Relaxed structures from a DFT study of the Σ9 (111)/(-1-15)[1-10] asymmetric tilt grain boundary in diamond-cubic Si

They can include metastable forms and reference structures, such as a clean host or a free molecule. Learned potentials proposed many of the starting structures, and made any amorphous part.

One form of the boundary (Si120), relaxed in r2SCAN:
120
Lattice="7.6993 0 -0.002 -1.9248 10.0017 -0.0014 1.9306 -3.6955 31.6786" pbc="T T T"
Si 0.001 1.118 0.378
Si 3.85 1.118 0.37
Si 1.915 4.44 0.382
Si 5.785 4.434 0.404
Si -0.003 7.78 0.407
Si 3.851 7.78 0.413
Si 0 1.133 2.733
Si 3.851 1.134 2.717
Si 1.905 4.431 2.758
Si 5.791 4.433 2.775
Si -0.001 7.794 2.757
Si 3.849 7.788 2.761
Si 1.927 0.038 3.498
Si 5.772 0.034 3.498
Si 3.846 3.338 3.54
Si 1.92 6.659 3.507
Si 5.778 6.666 3.519
Si 0 3.31 3.636
Si 1.916 6.582 5.839
Si 1.933 0.008 5.855
Si 5.767 0.002 5.855
Si 3.846 3.282 5.903
Si 5.776 6.601 5.854
Si -0.004 3.246 6.057
Si -0.005 5.497 6.687
Si 3.846 5.499 6.653
Si 1.978 2.175 6.816
Si 5.714 2.17 6.812
Si 1.917 8.729 6.793
Si 5.776 8.754 6.816
Si 0.01 8.383 8.364
Si 3.836 8.388 8.352
Si 3.845 6.126 8.927
Si 0.002 6.124 8.956
Si 2.61 2.002 9.138
Si 5.084 2.006 9.135
Si 1.994 -0.085 10.079
Si 5.701 -0.083 10.073
Si 1.935 5.709 10.213
Si 5.761 5.721 10.203
Si 1.979 3.474 10.905
Si 5.716 3.483 10.9
Si 7.695 -0.462 11.283
Si 3.852 -0.587 11.413
Si 5.768 7.262 11.998
Si 1.929 7.172 12.074
Si -0.006 3.095 12.165
Si 3.85 3.145 12.308
Si 7.695 0.952 13.137
Si 3.851 0.951 13.182
Si -0.026 6.849 13.335
Si 3.873 6.853 13.357
Si -0.018 4.596 14.027
Si 3.864 4.624 14.129
Si 1.908 0.577 14.453
Si 5.788 0.576 14.464
Si 1.916 -1.667 15.177
Si 5.78 -1.664 15.194
Si 5.797 4.227 15.408
Si 1.899 4.255 15.377
Si 5.798 2.045 16.302
Si 1.9 2.073 16.271
Si 1.917 7.964 16.485
Si 5.78 7.967 16.501
Si 1.908 5.724 17.214
Si 5.789 5.723 17.225
Si 3.833 1.676 17.55
Si 7.715 1.704 17.652
Si 3.824 -0.553 18.322
Si 7.723 -0.549 18.343
Si 0.002 5.348 18.541
Si 3.846 5.349 18.496
Si 3.847 3.155 19.37
Si 7.703 3.206 19.513
Si 5.768 -0.872 19.604
Si 1.929 -0.962 19.68
Si 3.845 6.887 20.266
Si 0.002 6.762 20.396
Si 1.981 2.817 20.779
Si 5.718 2.826 20.773
Si 1.936 0.58 21.476
Si 5.762 0.591 21.465
Si 1.996 6.383 21.606
Si 5.703 6.385 21.599
Si 2.613 4.294 22.543
Si 5.087 4.299 22.541
Si 7.695 0.177 22.722
Si 3.852 0.175 22.752
Si 3.861 -2.088 23.326
Si 7.687 -2.083 23.315
Si 1.921 -2.454 24.863
Si 5.78 -2.429 24.886
Si 1.982 4.13 24.866
Si 5.719 4.125 24.863
Si 3.851 0.801 25.025
Si 7.702 0.803 24.991
Si 7.701 3.054 25.621
Si 1.921 -0.301 25.825
Si 5.781 -0.282 25.839
Si 3.851 3.018 25.776
Si 1.93 6.298 25.823
Si 5.764 6.292 25.823
Si 7.697 2.99 28.042
Si 3.851 2.962 28.138
Si 1.919 -0.366 28.159
Si 5.777 -0.359 28.171
Si 1.925 6.266 28.181
Si 5.769 6.262 28.18
Si 3.848 -1.488 28.917
Si 7.698 -1.494 28.922
Si 1.906 1.867 28.903
Si 5.791 1.869 28.921
Si 7.697 5.167 28.946
Si 3.846 5.166 28.962
Si 3.846 -1.48 31.266
Si 7.7 -1.48 31.271
Si 1.912 1.866 31.274
Si 5.782 1.861 31.297
Si 3.847 5.182 31.308
Si 7.696 5.182 31.301

One form of the boundary (Si70), relaxed in r2SCAN:
70
Lattice="3.8497 0 0 1.9248 10.0017 -0.0011 -1.054 -4.466 36.9399" pbc="T T T"
Si 2.889 2.821 0.33
Si 2.883 9.429 0.382
Si 4.814 6.086 0.466
Si 2.905 2.827 2.676
Si 2.853 9.42 2.741
Si 4.829 6.09 2.835
Si 0.982 1.681 3.37
Si 2.914 4.988 3.649
Si 4.766 8.327 3.583
Si 0.988 1.682 5.677
Si 2.939 4.964 6.045
Si 4.706 8.319 5.964
Si 2.913 0.611 6.496
Si 1.041 3.784 6.749
Si 2.754 7.213 6.805
Si 3.17 1.353 8.703
Si 1.158 2.759 8.901
Si 2.399 7.301 9.164
Si 0.176 -0.435 10.029
Si 4.322 6.358 10.21
Si 4.464 4.056 10.829
Si 2.139 -0.314 11.392
Si 2.498 3.597 12.17
Si 4.195 7.532 12.241
Si 2.343 1.368 13.021
Si 2.285 7.155 13.498
Si 2.388 4.916 14.145
Si 0.421 0.964 14.352
Si 0.432 -1.254 15.217
Si 4.308 4.564 15.452
Si 0.416 2.363 16.256
Si 2.357 -1.636 16.523
Si 4.309 6.111 17.239
Si 2.345 2.001 17.57
Si 2.339 -0.206 18.391
Si 2.382 5.738 18.548
Si 2.376 3.531 19.369
Si 0.412 -0.579 19.7
Si 2.363 7.168 20.416
Si 4.305 3.169 20.683
Si 0.413 0.968 21.488
Si 4.289 6.786 21.723
Si 4.299 4.568 22.587
Si 2.332 0.616 22.795
Si 2.435 -1.623 23.441
Si 2.377 4.164 23.919
Si 0.525 -2 24.699
Si 2.223 1.935 24.77
Si 2.582 5.845 25.548
Si 0.257 1.476 26.11
Si 0.399 -0.826 26.729
Si 4.545 5.967 26.91
Si 2.322 -1.769 27.775
Si 3.562 2.773 28.038
Si 1.551 4.179 28.236
Si 1.967 -1.681 30.135
Si 3.679 1.747 30.191
Si 1.807 4.921 30.444
Si 1.781 0.568 30.895
Si 0.014 -2.787 30.975
Si 3.733 3.85 31.263
Si 1.807 0.544 33.291
Si -0.045 -2.795 33.357
Si 3.739 3.851 33.569
Si -0.108 -0.558 34.104
Si 1.867 -3.888 34.199
Si 1.816 2.705 34.263
Si -0.094 -0.554 36.474
Si 1.837 -3.897 36.558
Si 1.832 2.711 36.609

One form of the boundary (Si120), relaxed in r2SCAN:
120
Lattice="7.6993 0 0.0003 -1.9248 10.0017 -0.0002 0.8872 -3.6643 31.7719" pbc="T T T"
Si 0.033 1.121 0.373
Si 3.896 1.112 0.393
Si 1.915 4.423 0.366
Si 5.78 4.439 0.407
Si -0.037 7.776 0.4
Si 3.81 7.798 0.419
Si 0.051 1.139 2.719
Si 1.875 4.399 2.739
Si -0.045 7.787 2.741
Si 3.936 1.121 2.757
Si 5.757 4.431 2.776
Si 3.808 7.797 2.775
Si 1.986 0.036 3.463
Si 1.862 6.629 3.451
Si 5.725 6.661 3.518
Si 5.887 0.023 3.578
Si -0.047 3.311 3.645
Si 3.815 3.335 3.562
Si 2.066 0.03 5.788
Si 1.806 6.61 5.767
Si 3.743 3.316 5.937
Si 5.682 6.635 5.86
Si 6.008 0.018 5.958
Si -0.127 3.275 6.079
Si 2.115 8.866 6.367
Si -0.133 5.539 6.717
Si 3.696 5.566 6.662
Si -1.625 8.801 6.698
Si 1.846 2.184 6.795
Si 5.589 2.18 6.889
Si 2.246 8.372 8.587
Si -0.229 8.321 8.655
Si 3.272 6.237 8.895
Si -0.476 6.059 9.017
Si 2.228 1.995 9.155
Si 4.697 2.026 9.176
Si 5.086 -0.093 10.092
Si 1.469 -0.024 10.204
Si 5.201 5.787 10.196
Si 1.451 5.646 10.271
Si 1.508 3.427 10.949
Si 5.198 3.538 10.933
Si 7.115 -0.465 11.282
Si 3.316 -0.516 11.558
Si 5.279 7.278 12.032
Si 1.439 7.192 12.103
Si -0.516 3.113 12.177
Si 3.365 3.143 12.373
Si 7.114 0.966 13.146
Si 3.322 0.986 13.322
Si -0.518 6.863 13.369
Si 3.376 6.876 13.397
Si -0.515 4.602 14.043
Si 3.367 4.648 14.175
Si 1.33 0.606 14.498
Si 5.27 0.593 14.555
Si 1.391 -1.642 15.211
Si 5.273 -1.654 15.25
Si 5.313 4.244 15.446
Si 1.387 4.264 15.4
Si 1.35 2.093 16.326
Si 5.276 2.073 16.372
Si 1.39 7.991 16.521
Si 5.272 7.979 16.561
Si 1.392 5.744 17.217
Si 5.332 5.731 17.274
Si 3.295 1.689 17.597
Si 7.178 1.735 17.729
Si 3.287 -0.539 18.375
Si 7.181 -0.526 18.403
Si 3.341 5.351 18.45
Si -0.451 5.371 18.626
Si 3.298 3.194 19.399
Si 7.179 3.224 19.595
Si 1.384 -0.941 19.74
Si 5.224 -0.855 19.669
Si 3.347 6.853 20.214
Si -0.453 6.802 20.49
Si 1.465 2.799 20.839
Si 5.155 2.91 20.823
Si 5.211 0.691 21.501
Si 1.462 0.55 21.576
Si 5.194 6.361 21.568
Si 1.577 6.43 21.68
Si 1.966 4.311 22.595
Si 4.435 4.342 22.617
Si 7.139 0.278 22.755
Si 3.391 0.1 22.877
Si 6.892 -1.984 23.117
Si 4.417 -2.035 23.185
Si 1.074 4.157 24.883
Si 4.817 4.153 24.977
Si 8.288 -2.464 25.074
Si 2.967 0.771 25.11
Si 6.796 0.798 25.055
Si 4.548 -2.529 25.404
Si 6.789 3.062 25.692
Si 2.919 3.021 25.835
Si 0.655 6.319 25.813
Si 0.981 -0.298 25.912
Si 4.857 -0.273 26.005
Si 4.597 6.307 25.984
Si 6.71 3.026 28.127
Si 2.848 3.002 28.21
Si 0.776 6.314 28.194
Si 0.937 -0.324 28.254
Si 4.8 -0.292 28.321
Si 4.677 6.301 28.309
Si 2.855 -1.46 28.997
Si 6.708 -1.45 29.031
Si 0.906 1.906 28.996
Si 4.788 1.938 29.033
Si 2.727 5.217 29.015
Si 6.611 5.198 29.052
Si 2.853 -1.461 31.353
Si 6.699 -1.439 31.372
Si 0.882 1.898 31.365
Si 4.748 1.914 31.405
Si 2.766 5.225 31.379
Si 6.63 5.216 31.399
